Relaxed structures from a DFT study of gaseous SiH(SiH3)2; name: hydridobis(silyl)silicon

They can include metastable forms and fragments. An ion may have rearranged or come apart. Learned potentials proposed many of the starting structures.

The neutral form of SiH(SiH3)2 (7 H and 3 Si atoms, doublet), relaxed in ωB97X-D3(BJ):
10
pbc="F F F"
Si -0.535 -0.169 0.865
H -0.973 0.717 1.977
Si -1.588 0.305 -1.139
H -3.059 0.185 -0.985
H -1.125 -0.669 -2.159
H -1.277 1.677 -1.621
Si 1.759 -0.455 0.783
H 2.47 0.825 0.531
H 2.249 -1.019 2.065
H 2.079 -1.398 -0.317

The cation of SiH(SiH3)2 (7 H and 3 Si atoms, charge +1, singlet), relaxed in ωB97X-D3(BJ):
10
pbc="F F F"
Si -0.177 0.307 0.605
H -0.51 1.019 1.861
Si -1.705 0.668 -1.144
H -3.002 0.276 -0.555
H -1.276 -0.159 -2.284
H -1.582 2.124 -1.371
Si 1.82 -0.929 0.697
H 2.828 0.143 0.847
H 1.672 -1.764 1.906
H 1.931 -1.685 -0.562

The anion of SiH(SiH3)2 (7 H and 3 Si atoms, charge -1, singlet), relaxed in ωB97X-D3(BJ):
10
pbc="F F F"
Si -0.812 -0.701 1.148
H -0.928 0.643 1.87
Si -1.364 0.223 -0.923
H -2.834 0.503 -1.093
H -1.056 -0.696 -2.072
H -0.725 1.52 -1.341
Si 1.456 -0.403 0.691
H 1.933 0.93 0.18
H 2.354 -0.647 1.876
H 1.976 -1.369 -0.336
